Relaxed structures from a DFT study of the aqueous equilibrium [Ru(H2O)6]²⁺ + C2H7NO ⇌ [Ru(C2H7NO)(H2O)4]²⁺ + 2 H2O; ligand, in any protonation state: ethanolamine

They can include metastable forms and fragments. Learned potentials proposed many of the starting structures.

A dissolved species (2 C, 17 H, 1 N, 6 O and 1 Ru atoms, charge +2, singlet), relaxed in B3LYP-D4 in a continuum of water:
27
pbc="F F F"
Ru 0.104 -0.837 -0.623
N -1.192 0.757 -0.143
C -0.691 2.045 0.403
C -0.234 1.975 1.847
O 0.959 1.179 1.987
H -1.921 0.407 0.489
H -1.693 0.976 -1.01
H -1.501 2.792 0.364
H 0.123 2.404 -0.243
H -1.031 1.549 2.481
H -0.027 2.999 2.192
O 1.423 -2.507 -1.138
O 0.218 -1.361 1.448
O 1.86 0.378 -0.439
O 0.001 -0.324 -2.704
O -1.601 -2.125 -0.828
H 1.839 0.785 0.458
H -2.051 -2.306 0.014
H 0.417 0.529 -2.912
H 0.565 -0.554 1.901
H 1.66 -2.526 -2.08
H 1.412 1.414 2.812
H 1.03 -3.378 -0.963
H -2.297 -1.794 -1.419
H -0.901 -0.256 -3.059
H 0.853 -2.07 1.639
H 2.674 -0.151 -0.473

A dissolved species (2 C, 15 H, 1 N, 5 O and 1 Ru atoms, charge +2, singlet), relaxed in B3LYP-D4 in a continuum of water:
24
pbc="F F F"
Ru 0.226 -0.571 0.242
N 0.99 1.266 -0.403
C -0.124 2.248 -0.464
C -1.341 1.58 -1.062
O -1.604 0.397 -0.261
H 1.406 1.166 -1.335
H 1.736 1.638 0.192
H -0.341 2.579 0.563
H 0.148 3.132 -1.062
H -2.218 2.242 -1.026
H -1.155 1.272 -2.103
O 0.448 -1.308 -1.755
O 0.059 0.197 2.235
O 2.123 -1.449 0.718
O -0.636 -2.476 0.892
H -1.437 -2.383 1.432
H -0.308 -1.832 -2.068
H -0.248 -0.455 2.886
H 2.047 -2.229 1.293
H -0.561 0.942 2.311
H 1.22 -1.889 -1.864
H 2.731 -0.85 1.183
H -0.895 -3.058 0.158
H -2.266 -0.16 -0.703

A dissolved species (2 C, 17 H, 1 N, 6 O and 1 Ru atoms, charge +2, singlet), relaxed in B3LYP-D4 in a continuum of water:
27
pbc="F F F"
Ru 0.086 -1.005 0.107
N -0.701 0.442 -1.212
C -0.107 1.798 -1.34
C -0.391 2.716 -0.168
O 0.273 2.266 1.029
H -1.703 0.553 -1.019
H -0.669 0.012 -2.142
H -0.522 2.291 -2.235
H 0.976 1.69 -1.493
H -0.03 3.723 -0.425
H -1.477 2.773 0.019
O 1.859 0.133 0.494
O 1.093 -1.982 -1.516
O 0.898 -2.531 1.446
O -1.683 -2.158 -0.3
O -0.916 -0.052 1.74
H 0.356 3.003 1.653
H 2.383 -0.247 1.218
H 1.573 1.023 0.805
H 0.542 -2.137 -2.301
H 1.864 -1.489 -1.843
H 0.249 -2.921 2.054
H 1.291 -3.287 0.979
H -2.418 -1.946 0.3
H -1.55 -3.116 -0.205
H -0.573 0.875 1.751
H -0.699 -0.428 2.608

A dissolved species (2 C, 17 H, 1 N, 6 O and 1 Ru atoms, charge +2, singlet), relaxed in B3LYP-D4 in a continuum of water:
27
pbc="F F F"
Ru -0.729 0.268 -0.681
N 1.374 0.19 -0.54
C 2.084 0.335 0.756
C 1.965 -0.868 1.672
O 0.619 -1.029 2.161
H 1.706 -0.673 -0.986
H 1.711 0.94 -1.152
H 3.16 0.479 0.564
H 1.713 1.24 1.258
H 2.644 -0.72 2.524
H 2.27 -1.786 1.139
O -0.516 2.278 -1.411
O -2.897 0.342 -0.95
O -0.536 -0.445 -2.698
O -0.944 -1.717 0.083
O -0.952 1.025 1.313
H 0.629 -1.567 2.968
H -1.083 2.488 -2.171
H -0.725 2.955 -0.745
H -3.304 1.184 -0.686
H -3.372 -0.337 -0.443
H -1.396 -0.59 -3.128
H -0.071 -1.295 -2.777
H -0.562 -2.401 -0.491
H -0.407 -1.73 0.914
H -0.5 0.393 1.917
H -1.882 1.041 1.594

A dissolved species with 12 outer waters (2 C, 39 H, 1 N, 17 O and 1 Ru atoms, charge +2, singlet), relaxed in B3LYP-D4 in a continuum of water:
60
pbc="F F F"
Ru 0.077 0.249 0.301
N 1.235 1.985 0.054
C 0.455 2.988 -0.715
C -0.279 2.284 -1.835
O -1.058 1.234 -1.224
H 2.083 1.754 -0.472
H 1.556 2.413 0.926
H -0.268 3.455 -0.03
H 1.105 3.776 -1.125
H -0.949 2.974 -2.369
H 0.428 1.837 -2.553
O 1.342 -0.647 -1.176
O -1.105 1.171 1.872
O 1.208 -0.698 1.878
O -1.219 -1.522 0.479
H -2.128 -1.368 0.124
H 0.826 -1.067 -1.916
H -1.324 0.467 2.524
H 0.582 -0.966 2.584
H -1.966 1.491 1.509
H 1.813 -1.405 -0.755
H 1.871 -0.093 2.308
H -0.866 -2.332 0.034
H -1.478 0.634 -1.914
O 2.913 1.093 2.883
H 2.224 1.786 3.053
H 3.329 0.905 3.737
O -2.321 -0.433 -2.79
H -2.978 -0.682 -2.102
H -2.823 -0.052 -3.552
O -3.234 1.761 0.323
H -2.533 1.788 -0.37
H -3.753 2.574 0.229
O -3.579 0.679 -4.95
H -4.06 0.044 -5.504
H -4.241 1.35 -4.719
O 4.315 0.292 0.557
H 3.836 0.625 1.346
H 3.619 0.111 -0.093
O 2.298 -2.716 0.372
H 3.278 -2.74 0.485
H 1.972 -2.111 1.076
O -1.17 -1.24 3.189
H -1.378 -1.623 2.306
H -1.623 -1.782 3.851
O -3.696 -0.848 -0.448
H -4.508 -1.308 -0.189
H -3.774 0.075 -0.112
O 5.014 -2.379 0.732
H 4.869 -1.402 0.768
H 5.327 -2.623 1.617
O -0.095 -2.022 -2.998
H -0.953 -1.536 -2.978
H -0.189 -2.741 -2.339
O 0.812 2.817 3.049
H 0.544 3.186 3.904
H 0.041 2.295 2.728
O -0.025 -3.663 -0.722
H -0.276 -4.571 -0.495
H 0.878 -3.524 -0.352

A dissolved species with 12 outer waters (2 C, 41 H, 1 N, 18 O and 1 Ru atoms, charge +2, singlet), relaxed in B3LYP-D4 in a continuum of water:
63
pbc="F F F"
Ru 0.436 0.157 -0.185
N -0.811 1.523 -1.207
C -0.416 2.933 -1.449
C -0.462 3.813 -0.214
O 0.555 3.463 0.734
H -1.739 1.531 -0.767
H -0.98 1.104 -2.125
H -1.109 3.378 -2.182
H 0.589 2.946 -1.894
H -0.318 4.858 -0.533
H -1.455 3.737 0.265
O 2.121 1.517 -0.238
O 1.021 -0.723 -2.072
O 1.738 -1.306 0.846
O -1.262 -1.17 -0.105
O -0.155 1.058 1.672
H 0.747 4.238 1.321
H 2.827 1.21 0.389
H 1.783 2.374 0.119
H 0.303 -0.748 -2.764
H 1.748 -0.175 -2.468
H 1.308 -1.751 1.614
H 1.936 -2.041 0.219
H -1.863 -0.879 0.624
H -1.02 -2.119 0.083
H 0.099 2.011 1.602
H 0.263 0.675 2.492
O 3.866 0.297 1.405
H 3.187 -0.418 1.361
H 3.857 0.605 2.324
O -2.165 -5.758 -0.217
H -3.098 -5.491 -0.218
H -2.021 -6.132 -1.101
O -2.715 0.185 1.742
H -3.026 -0.104 2.613
H -1.856 0.649 1.89
O 0.706 -0.18 3.867
H 1.657 -0.13 4.05
H 0.554 -1.104 3.571
O 0.373 -2.746 2.784
H 0.916 -3.418 3.224
H -0.029 -3.199 2.001
O -4.001 1.241 -0.531
H -3.771 0.536 -1.171
H -3.655 0.903 0.321
O 1.044 5.618 2.286
H 1.985 5.857 2.323
H 0.788 5.492 3.214
O 1.765 -3.158 -1.151
H 1.547 -2.366 -1.701
H 2.501 -3.611 -1.588
O -0.485 -3.671 0.38
H -1.077 -4.423 0.136
H 0.303 -3.714 -0.204
O -0.907 -0.723 -3.935
H -0.872 -1.485 -4.533
H -1.743 -0.829 -3.417
O -2.998 -0.881 -2.187
H -2.385 -1.093 -1.439
H -3.592 -1.644 -2.261
O 2.885 1.075 -2.828
H 2.766 1.411 -1.909
H 3.811 0.794 -2.881
